Relaxed structures from a DFT study of these cases:
- H2 adsorbed on amorphous Si3N4 with 4.3 NH2 and 4.3 NH per nm², carrying the product of N-H* + Mo(NtBu)2(NMe2)2 → N-Mo(NtBu)2(NMe2)* + HNMe2
- the reaction Mo(NtBu)2(NMe2)* + H2 → MoH(NtBu)(NHtBu)(NMe2)* on amorphous Si3N4 with 4.3 NH2 and 4.3 NH per nm², carrying the product of N-H* + Mo(NtBu)2(NMe2)2 → N-Mo(NtBu)2(NMe2)* + HNMe2
- the reaction Mo(NtBu)2(NMe2)* + H2 → MoH(NtBu)2* + HNMe2 on amorphous Si3N4 with 4.3 NH2 and 4.3 NH per nm², carrying the product of N-H* + Mo(NtBu)2(NMe2)2 → N-Mo(NtBu)2(NMe2)* + HNMe2

They can include metastable forms and reference structures, such as a clean host or a free molecule. Learned potentials proposed many of the starting structures, and made any amorphous part.

A slab (C10H79MoN95Si62), relaxed in r2SCAN+rVV10 with the first 78 atoms held:
247
Lattice="14.8504 0 0 -0.2059 15.6823 0 0 0 27.5" pbc="T T F"
H 13.02 4.703 6
H 5.492 12.544 6
H 11.577 2.737 6.169
H 2.224 5.796 6.18
H 4.048 10.578 6.169
H 9.546 13.637 6.18
H 4.895 0.087 6.398
H 6.408 2.757 6.418
H 12.217 7.928 6.398
H 13.73 10.598 6.418
H 0.223 4.558 6.589
H 7.545 12.399 6.589
H 4.157 3.87 6.727
H 11.479 11.711 6.727
H 0.017 7.137 6.786
H 7.34 14.978 6.786
Si 12.192 3.86 6.898
Si 4.664 11.701 6.898
H 9.923 7.277 7.009
H 2.395 15.118 7.009
H 13.265 0.943 7.178
H 5.736 8.784 7.178
N 12.342 7.451 7.282
N 4.814 15.292 7.282
H 1.965 1.413 7.474
N 8.97 2.868 7.483
N 0.587 4.529 7.536
Si 2.178 5.07 7.478
H 9.287 9.254 7.474
N 1.441 10.709 7.483
N 7.909 12.37 7.536
Si 9.501 12.911 7.478
N 3.631 4.099 7.553
H 8.647 6.42 7.608
H 5.314 6.986 7.606
N 10.953 11.94 7.553
H 1.118 14.262 7.608
H 12.636 14.827 7.606
Si 7.124 2.7 7.714
N 10.98 4.927 7.706
Si 14.446 10.541 7.714
N 3.452 12.768 7.706
N 5.484 6.014 7.828
N 12.807 13.855 7.828
Si 10.975 6.671 7.867
Si 13.918 7.426 7.882
Si 3.447 14.512 7.867
Si 6.389 15.267 7.882
N 8.33 5.551 8.019
N 0.802 13.392 8.019
N 13.073 3.293 8.276
N 5.545 11.134 8.276
N 2.119 1.667 8.433
Si 9.514 4.366 8.401
N 9.441 9.508 8.433
Si 1.986 12.207 8.401
N 6.909 1.189 8.522
Si 13.011 1.568 8.501
N 14.232 9.03 8.522
Si 5.483 9.41 8.501
Si 4.238 5.205 8.708
Si 11.56 13.046 8.708
Si 14.318 4.451 8.774
Si 6.811 5.541 8.783
N 2.79 6.118 8.84
Si 6.79 12.292 8.774
Si 14.133 13.382 8.783
N 10.112 13.959 8.84
Si 9.845 1.893 8.914
N 6.641 3.792 8.904
Si 2.317 9.734 8.914
N 13.964 11.633 8.904
N 11.346 1.037 8.985
N 3.818 8.878 8.985
N 14.023 6.166 9.137
N 6.495 14.007 9.137
N 10.729 7.092 9.543
N 3.201 14.934 9.543
Si 3.138 1.026 9.627
N 14.388 1.167 9.559
Si 0.961 2.193 9.614
Si 10.46 8.867 9.628
N 6.857 9.006 9.564
Si 8.283 10.032 9.617
N 9.863 3.391 9.788
Si 2.902 7.545 9.839
N 2.335 11.232 9.788
Si 10.225 15.386 9.837
N 9.028 0.707 9.889
N 1.499 8.55 9.891
N 4.621 1.684 10.001
Si 5.545 3.094 10.035
N 0.447 3.79 9.997
N 11.944 9.525 10
Si 12.865 10.936 10.04
N 7.771 11.631 9.996
Si 7.384 1.086 10.214
Si 14.704 8.926 10.217
N 4.677 4.53 10.34
N 6.421 6.38 10.32
N 12.001 12.376 10.344
N 13.744 14.226 10.317
N 2.146 1.864 10.807
Si 13.795 6.344 10.823
N 9.468 9.704 10.809
Si 6.27 14.185 10.822
Si 14.515 0.032 10.897
Si 6.983 7.868 10.903
N 6.797 2.485 11.08
Si 11.018 6.258 11.102
N 14.114 10.326 11.094
Si 3.494 14.101 11.101
N 6.359 0.113 11.255
N 12.506 5.325 11.27
N 13.678 7.954 11.254
N 4.98 13.167 11.269
Si 10.186 3.417 11.451
Si 5.723 5.356 11.511
N 3.515 7.371 11.461
Si 2.657 11.259 11.452
Si 13.043 13.21 11.512
N 10.84 15.21 11.457
Si 4.928 1.016 11.613
Si 0.701 4.343 11.619
N 0.39 5.977 11.592
N 8.42 7.302 11.627
Si 12.245 8.853 11.616
Si 8.027 12.181 11.619
N 7.716 13.817 11.591
N 0.899 15.15 11.618
N 11.714 2.662 11.831
N 9.951 5.094 11.761
N 4.183 10.506 11.839
N 2.426 12.937 11.761
N 11.072 7.67 12.142
N 3.55 15.515 12.145
N 2.305 4.33 12.236
N 9.63 12.169 12.241
N 13.692 0.747 12.264
Si 11.939 0.946 12.272
Si 2.688 2.666 12.256
N 6.159 8.586 12.272
Si 4.408 8.789 12.279
Si 10.011 10.501 12.264
Si 12.736 3.983 12.399
N 7.159 4.737 12.386
Si 8.513 5.772 12.437
Si 5.211 11.827 12.4
N 14.486 12.595 12.379
Si 0.991 13.625 12.428
N 9.091 2.657 12.519
Si 7.447 3.051 12.543
Si 3.105 5.922 12.541
H 0.525 6.465 12.471
N 1.557 10.495 12.518
Si -0.081 10.91 12.541
Si 10.424 13.764 12.543
H 7.844 14.306 12.469
N 4.339 2.342 12.583
N 14.4 3.467 12.583
N 11.661 10.176 12.585
N 6.873 11.305 12.578
Si 2.143 0.118 12.84
Si 9.463 7.953 12.845
N 4.753 5.649 12.891
N 12.076 13.502 12.898
Si 14.694 1.883 13.222
H 9.494 2.071 13.242
Si 7.165 9.724 13.228
H 1.97 9.904 13.231
N 1.621 1.705 13.315
N 8.941 9.54 13.319
H 12.12 10.44 13.45
H 4.765 2.597 13.466
H 5.089 5.172 13.716
H 12.406 13.022 13.723
H 6.633 1.33 13.839
N 2.146 6.464 13.848
N 11.339 0.915 13.905
N 9 6.634 13.886
N 3.801 8.763 13.911
N 9.477 14.311 13.857
N 1.47 14.484 13.882
N 6.798 2.328 13.97
N 12.31 4.573 13.96
N 14.068 10.34 14.029
N 4.796 12.431 13.958
H 11.385 4.965 14.072
H 3.888 12.86 14.071
H 2.168 7.409 14.197
H 14.152 9.348 14.22
H 9.441 15.272 14.159
H 11.562 0.059 14.402
H 11.78 1.671 14.422
H 1.599 5.815 14.388
H 4.048 7.92 14.421
H 4.21 9.538 14.426
H 8.878 13.679 14.362
H 9.568 6.248 14.626
H 2.038 14.107 14.627
H 12.559 3.99 14.748
N 14.052 1.816 14.833
N 6.52 9.68 14.836
H 14.38 10.848 14.846
H 5.036 11.854 14.752
H 13.933 0.867 15.17
H 5.884 6.601 15.194
H 6.371 8.743 15.191
H 4.193 15.366 15.394
H 14.646 2.301 15.496
H 7.12 10.163 15.495
H 3.277 1.931 15.629
Mo 6.971 2.649 15.923
H 4.498 5.751 15.904
C 5.395 6.333 16.134
H 10.716 2.646 16.159
H 9.581 4 16.297
N 6.8 4.363 16.282
H 8.067 6.71 16.397
C 4.217 15.286 16.484
H 9.887 0.349 16.554
N 5.764 1.593 16.619
N 8.729 2.105 16.587
C 3.354 1.858 16.715
C 9.844 3.025 16.706
H 5.085 7.244 16.654
H 5.066 14.656 16.756
H 3.298 14.8 16.824
H 8.191 0.128 17.03
C 6.359 5.528 17.008
C 9.05 0.792 17.111
C 4.554 0.995 17.118
H 2.427 1.414 17.089
H 3.452 2.864 17.129
C 7.591 6.387 17.324
H 10.138 3.153 17.758
H 8.309 5.817 17.915
H 7.298 7.272 17.896
H 4.798 4.476 18.078
H 9.349 0.853 18.167
C 5.668 5.096 18.303
C 4.646 0.885 18.643
H 5.514 0.289 18.929
H 6.353 4.511 18.92
H 5.339 5.968 18.873
H 3.749 0.409 19.046
H 4.747 1.876 19.087

A slab (C10H81MoN95Si62), relaxed in r2SCAN+rVV10 with the first 78 atoms held:
249
Lattice="14.8504 0 0 -0.2059 15.6823 0 0 0 27.5" pbc="T T F"
H 13.02 4.703 6
H 5.492 12.544 6
H 11.577 2.737 6.169
H 2.224 5.796 6.18
H 4.048 10.578 6.169
H 9.546 13.637 6.18
H 4.895 0.087 6.398
H 6.408 2.757 6.418
H 12.217 7.928 6.398
H 13.73 10.598 6.418
H 0.223 4.558 6.589
H 7.545 12.399 6.589
H 4.157 3.87 6.727
H 11.479 11.711 6.727
H 0.017 7.137 6.786
H 7.34 14.978 6.786
Si 12.192 3.86 6.898
Si 4.664 11.701 6.898
H 9.923 7.277 7.009
H 2.395 15.118 7.009
H 13.265 0.943 7.178
H 5.736 8.784 7.178
N 12.342 7.451 7.282
N 4.814 15.292 7.282
H 1.965 1.413 7.474
N 8.97 2.868 7.483
N 0.587 4.529 7.536
Si 2.178 5.07 7.478
H 9.287 9.254 7.474
N 1.441 10.709 7.483
N 7.909 12.37 7.536
Si 9.501 12.911 7.478
N 3.631 4.099 7.553
H 8.647 6.42 7.608
H 5.314 6.986 7.606
N 10.953 11.94 7.553
H 1.118 14.262 7.608
H 12.636 14.827 7.606
Si 7.124 2.7 7.714
N 10.98 4.927 7.706
Si 14.446 10.541 7.714
N 3.452 12.768 7.706
N 5.484 6.014 7.828
N 12.807 13.855 7.828
Si 10.975 6.671 7.867
Si 13.918 7.426 7.882
Si 3.447 14.512 7.867
Si 6.389 15.267 7.882
N 8.33 5.551 8.019
N 0.802 13.392 8.019
N 13.073 3.293 8.276
N 5.545 11.134 8.276
N 2.119 1.667 8.433
Si 9.514 4.366 8.401
N 9.441 9.508 8.433
Si 1.986 12.207 8.401
N 6.909 1.189 8.522
Si 13.011 1.568 8.501
N 14.232 9.03 8.522
Si 5.483 9.41 8.501
Si 4.238 5.205 8.708
Si 11.56 13.046 8.708
Si 14.318 4.451 8.774
Si 6.811 5.541 8.783
N 2.79 6.118 8.84
Si 6.79 12.292 8.774
Si 14.133 13.382 8.783
N 10.112 13.959 8.84
Si 9.845 1.893 8.914
N 6.641 3.792 8.904
Si 2.317 9.734 8.914
N 13.964 11.633 8.904
N 11.346 1.037 8.985
N 3.818 8.878 8.985
N 14.023 6.166 9.137
N 6.495 14.007 9.137
N 10.729 7.092 9.543
N 3.201 14.934 9.543
Si 3.137 1.026 9.629
N 14.388 1.167 9.558
Si 0.961 2.194 9.614
Si 10.459 8.866 9.629
N 6.857 9.001 9.564
Si 8.281 10.029 9.617
N 9.866 3.391 9.787
Si 2.903 7.546 9.838
N 2.336 11.232 9.788
Si 10.226 15.386 9.837
N 9.029 0.706 9.888
N 1.5 8.55 9.892
N 4.619 1.686 10.009
Si 5.549 3.093 10.036
N 0.448 3.79 9.995
N 11.942 9.526 10.001
Si 12.865 10.936 10.04
N 7.77 11.629 9.995
Si 7.386 1.085 10.212
Si 14.703 8.924 10.217
N 4.677 4.528 10.343
N 6.423 6.373 10.326
N 12 12.375 10.343
N 13.744 14.227 10.317
N 2.146 1.866 10.806
Si 13.792 6.344 10.822
N 9.465 9.7 10.81
Si 6.271 14.188 10.823
Si 14.516 0.032 10.895
Si 6.984 7.864 10.906
N 6.811 2.489 11.068
Si 11.013 6.257 11.103
N 14.115 10.325 11.092
Si 3.495 14.102 11.102
N 6.36 0.116 11.257
N 12.501 5.324 11.267
N 13.675 7.954 11.253
N 4.981 13.169 11.271
Si 10.187 3.417 11.451
Si 5.721 5.352 11.518
N 3.521 7.372 11.458
Si 2.657 11.259 11.452
Si 13.041 13.211 11.511
N 10.841 15.211 11.458
Si 4.926 1.014 11.618
Si 0.702 4.344 11.618
N 0.387 5.976 11.587
N 8.417 7.294 11.636
Si 12.242 8.85 11.617
Si 8.027 12.182 11.617
N 7.718 13.817 11.589
N 0.901 15.152 11.615
N 11.715 2.664 11.833
N 9.946 5.092 11.765
N 4.183 10.508 11.841
N 2.425 12.937 11.76
N 11.068 7.669 12.143
N 3.551 15.513 12.15
N 2.307 4.333 12.235
N 9.63 12.169 12.241
N 13.694 0.747 12.264
Si 11.942 0.949 12.271
Si 2.69 2.668 12.254
N 6.161 8.588 12.272
Si 4.411 8.79 12.279
Si 10.009 10.499 12.264
Si 12.74 3.984 12.397
N 7.15 4.724 12.409
Si 8.508 5.765 12.449
Si 5.212 11.829 12.401
N 14.484 12.594 12.375
Si 0.988 13.624 12.423
N 9.095 2.653 12.517
Si 7.447 3.033 12.541
Si 3.101 5.928 12.536
H 0.534 6.463 12.466
N 1.557 10.496 12.518
Si -0.082 10.909 12.54
Si 10.424 13.765 12.542
H 7.856 14.304 12.468
N 4.348 2.353 12.582
N 14.403 3.464 12.58
N 11.66 10.176 12.584
N 6.873 11.309 12.58
Si 2.143 0.117 12.842
N 4.75 5.658 12.903
Si 9.46 7.948 12.851
N 12.075 13.503 12.9
Si 14.699 1.883 13.223
H 9.499 2.068 13.24
Si 7.165 9.727 13.228
H 1.967 9.904 13.231
N 1.627 1.705 13.318
N 8.94 9.539 13.32
H 4.712 2.498 13.516
H 12.116 10.433 13.453
H 5.072 5.12 13.697
H 12.404 13.012 13.718
H 6.802 1.222 13.778
N 2.108 6.495 13.809
N 9.462 14.32 13.843
N 11.347 0.918 13.907
N 6.824 2.23 13.941
N 8.997 6.631 13.894
N 3.81 8.761 13.915
N 1.463 14.48 13.878
N 12.329 4.582 13.958
N 14.068 10.339 14.028
N 4.792 12.433 13.962
H 11.409 4.979 14.085
H 3.872 12.835 14.07
H 2.199 7.428 14.181
H 14.161 9.348 14.22
H 9.48 15.269 14.181
H 11.596 0.069 14.405
H 11.771 1.687 14.42
H 1.629 5.842 14.408
H 4.081 7.924 14.422
H 4.216 9.541 14.423
H 8.916 13.677 14.391
H 9.558 6.255 14.644
H 2.028 14.101 14.623
H 5.03 11.844 14.749
N 14.06 1.812 14.834
H 12.602 4.016 14.75
N 6.515 9.687 14.834
H 14.378 10.85 14.844
H 13.932 0.863 15.165
H 5.757 6.537 15.217
H 6.385 8.749 15.194
H 4.044 15.492 15.197
H 14.662 2.285 15.499
H 3.807 4.85 15.477
H 7.107 10.184 15.49
H 3.439 1.215 15.911
Mo 6.921 2.543 15.896
H 10.505 3.449 15.959
C 3.873 0.237 16.131
N 6.301 4.152 16.246
H 9.109 4.489 16.315
C 5.853 6.521 16.305
H 10.271 0.984 16.399
H 6.895 6.741 16.545
H 5.79 14.238 16.463
H 2.877 15.274 16.523
N 6.027 1.211 16.588
N 8.76 2.438 16.557
C 9.64 3.587 16.622
C 3.99 4.842 16.553
H 5.217 7.299 16.738
H 3.724 3.856 16.939
C 5.46 5.146 16.862
H 8.709 0.388 16.993
C 9.404 1.226 17.026
H 3.337 5.588 17.012
C 5.012 0.36 17.149
C 5.426 14.662 17.401
H 10.018 3.733 17.644
H 4.681 13.984 17.823
H 9.759 1.349 18.059
H 6.259 14.741 18.102
H 4.056 1.941 18.278
C 5.69 5.114 18.376
C 4.5 0.961 18.46
H 6.741 5.301 18.602
H 5.422 4.135 18.777
H 3.742 0.314 18.907
H 5.084 5.876 18.872
H 7.896 2.71 19.121
H 5.32 1.081 19.169
H 8.076 2.71 19.844

A slab (C10H81MoN95Si62), relaxed in r2SCAN+rVV10 with the first 78 atoms held:
249
Lattice="14.8504 0 0 -0.2059 15.6823 0 0 0 27.5" pbc="T T F"
H 13.02 4.703 6
H 5.492 12.544 6
H 11.577 2.737 6.169
H 2.224 5.796 6.18
H 4.048 10.578 6.169
H 9.546 13.637 6.18
H 4.895 0.087 6.398
H 6.408 2.757 6.418
H 12.217 7.928 6.398
H 13.73 10.598 6.418
H 0.223 4.558 6.589
H 7.545 12.399 6.589
H 4.157 3.87 6.727
H 11.479 11.711 6.727
H 0.017 7.137 6.786
H 7.34 14.978 6.786
Si 12.192 3.86 6.898
Si 4.664 11.701 6.898
H 9.923 7.277 7.009
H 2.395 15.118 7.009
H 13.265 0.943 7.178
H 5.736 8.784 7.178
N 12.342 7.451 7.282
N 4.814 15.292 7.282
H 1.965 1.413 7.474
N 8.97 2.868 7.483
N 0.587 4.529 7.536
Si 2.178 5.07 7.478
H 9.287 9.254 7.474
N 1.441 10.709 7.483
N 7.909 12.37 7.536
Si 9.501 12.911 7.478
N 3.631 4.099 7.553
H 8.647 6.42 7.608
H 5.314 6.986 7.606
N 10.953 11.94 7.553
H 1.118 14.262 7.608
H 12.636 14.827 7.606
Si 7.124 2.7 7.714
N 10.98 4.927 7.706
Si 14.446 10.541 7.714
N 3.452 12.768 7.706
N 5.484 6.014 7.828
N 12.807 13.855 7.828
Si 10.975 6.671 7.867
Si 13.918 7.426 7.882
Si 3.447 14.512 7.867
Si 6.389 15.267 7.882
N 8.33 5.551 8.019
N 0.802 13.392 8.019
N 13.073 3.293 8.276
N 5.545 11.134 8.276
N 2.119 1.667 8.433
Si 9.514 4.366 8.401
N 9.441 9.508 8.433
Si 1.986 12.207 8.401
N 6.909 1.189 8.522
Si 13.011 1.568 8.501
N 14.232 9.03 8.522
Si 5.483 9.41 8.501
Si 4.238 5.205 8.708
Si 11.56 13.046 8.708
Si 14.318 4.451 8.774
Si 6.811 5.541 8.783
N 2.79 6.118 8.84
Si 6.79 12.292 8.774
Si 14.133 13.382 8.783
N 10.112 13.959 8.84
Si 9.845 1.893 8.914
N 6.641 3.792 8.904
Si 2.317 9.734 8.914
N 13.964 11.633 8.904
N 11.346 1.037 8.985
N 3.818 8.878 8.985
N 14.023 6.166 9.137
N 6.495 14.007 9.137
N 10.729 7.092 9.543
N 3.201 14.934 9.543
Si 3.137 1.026 9.629
N 14.388 1.166 9.559
Si 0.96 2.194 9.614
Si 10.46 8.867 9.629
N 6.857 9.003 9.565
Si 8.282 10.03 9.617
N 9.863 3.391 9.787
Si 2.904 7.546 9.837
N 2.334 11.233 9.788
Si 10.226 15.386 9.837
N 9.029 0.706 9.889
N 1.5 8.55 9.892
N 4.619 1.686 10.007
Si 5.548 3.094 10.036
N 0.445 3.789 9.998
N 11.943 9.526 10.001
Si 12.866 10.936 10.04
N 7.773 11.63 9.993
Si 7.385 1.085 10.212
Si 14.704 8.925 10.217
N 4.677 4.529 10.343
N 6.425 6.374 10.325
N 12.002 12.376 10.344
N 13.746 14.226 10.318
N 2.144 1.865 10.807
Si 13.792 6.344 10.823
N 9.466 9.702 10.81
Si 6.271 14.187 10.823
Si 14.517 0.032 10.897
Si 6.986 7.865 10.905
N 6.808 2.489 11.07
Si 11.013 6.257 11.103
N 14.117 10.326 11.092
Si 3.495 14.101 11.102
N 6.359 0.115 11.256
N 12.501 5.324 11.269
N 13.675 7.954 11.253
N 4.981 13.168 11.269
Si 10.184 3.415 11.45
Si 5.722 5.355 11.518
N 3.524 7.372 11.456
Si 2.658 11.257 11.45
Si 13.045 13.209 11.512
N 10.842 15.211 11.457
Si 4.926 1.015 11.616
Si 0.699 4.345 11.62
N 0.385 5.976 11.592
N 8.42 7.295 11.633
Si 12.242 8.85 11.616
Si 8.03 12.184 11.614
N 7.719 13.819 11.588
N 0.901 15.151 11.619
N 11.713 2.66 11.826
N 9.946 5.091 11.763
N 4.184 10.501 11.827
N 2.427 12.936 11.761
N 11.07 7.669 12.144
N 3.551 15.514 12.149
N 2.306 4.334 12.237
N 9.631 12.169 12.24
N 13.695 0.749 12.265
Si 11.942 0.948 12.27
Si 2.689 2.669 12.254
N 6.165 8.588 12.273
Si 4.415 8.789 12.275
Si 10.011 10.5 12.263
Si 12.733 3.982 12.397
N 7.152 4.727 12.404
Si 8.509 5.766 12.447
Si 5.211 11.822 12.393
N 14.488 12.593 12.381
Si 0.992 13.624 12.429
N 9.092 2.655 12.521
Si 7.444 3.037 12.543
Si 3.105 5.928 12.533
H 0.536 6.46 12.472
N 1.56 10.495 12.519
Si -0.08 10.907 12.541
Si 10.427 13.764 12.541
H 7.857 14.301 12.47
N 4.345 2.352 12.581
N 14.398 3.468 12.585
N 11.662 10.176 12.584
N 6.874 11.309 12.571
Si 2.143 0.119 12.842
Si 9.461 7.949 12.85
N 4.752 5.659 12.903
N 12.078 13.503 12.9
Si 14.697 1.885 13.225
H 9.495 2.062 13.238
Si 7.168 9.731 13.226
H 1.969 9.899 13.229
N 1.627 1.708 13.318
N 8.942 9.539 13.319
H 4.718 2.514 13.508
H 12.116 10.429 13.455
H 5.081 5.129 13.701
H 12.406 13.012 13.719
H 6.774 1.238 13.79
N 2.111 6.507 13.802
N 9.465 14.321 13.84
N 11.349 0.918 13.908
N 6.812 2.247 13.945
N 8.998 6.633 13.892
N 3.821 8.764 13.914
N 1.47 14.484 13.883
N 12.294 4.559 13.958
N 14.072 10.331 14.027
N 4.777 12.405 13.951
H 11.363 4.932 14.081
H 3.866 12.826 14.065
H 2.231 7.437 14.175
H 14.167 9.339 14.214
H 9.491 15.269 14.181
H 11.602 0.07 14.404
H 11.774 1.687 14.42
H 1.69 5.851 14.439
H 4.111 7.936 14.425
H 4.219 9.554 14.414
H 8.949 13.673 14.411
H 9.554 6.258 14.646
H 2.038 14.109 14.629
H 5.027 11.831 14.744
N 14.06 1.816 14.837
H 12.582 4.002 14.75
N 6.518 9.717 14.832
H 14.382 10.839 14.845
H 13.937 0.868 15.172
H 5.925 6.639 15.204
H 6.407 8.787 15.218
H 4.269 15.214 15.177
H 14.658 2.297 15.499
H 3.864 5.13 15.5
H 7.104 10.241 15.472
Mo 6.847 2.58 15.897
H 10.451 3.296 15.964
H 3.228 1.552 16.128
N 6.318 4.229 16.215
H 5.463 14.375 16.16
C 4.516 14.915 16.198
C 6.04 6.619 16.291
H 10.089 0.849 16.378
H 9.131 4.411 16.373
H 7.099 6.769 16.51
N 5.862 1.305 16.576
N 8.664 2.381 16.595
C 4.065 5.092 16.571
H 3.743 14.234 16.565
C 9.614 3.475 16.652
H 5.464 7.436 16.737
C 5.559 5.275 16.852
H 8.506 0.329 16.992
C 9.247 1.126 17.027
H 3.724 4.129 16.952
C 4.828 0.46 17.109
C 3.493 1.21 17.132
H 3.486 5.886 17.051
H 2.697 0.555 17.493
H 10.03 3.579 17.665
H 3.557 2.075 17.794
H 9.628 1.206 18.055
C 5.815 5.214 18.361
C 5.224 0.042 18.529
H 5.973 15.196 18.518
H 6.882 5.314 18.569
H 5.477 4.255 18.76
H 5.28 6.017 18.873
H 4.26 15.065 18.956
H 5.325 0.921 19.168
H 7.871 2.672 19.155
H 8.044 2.668 19.879
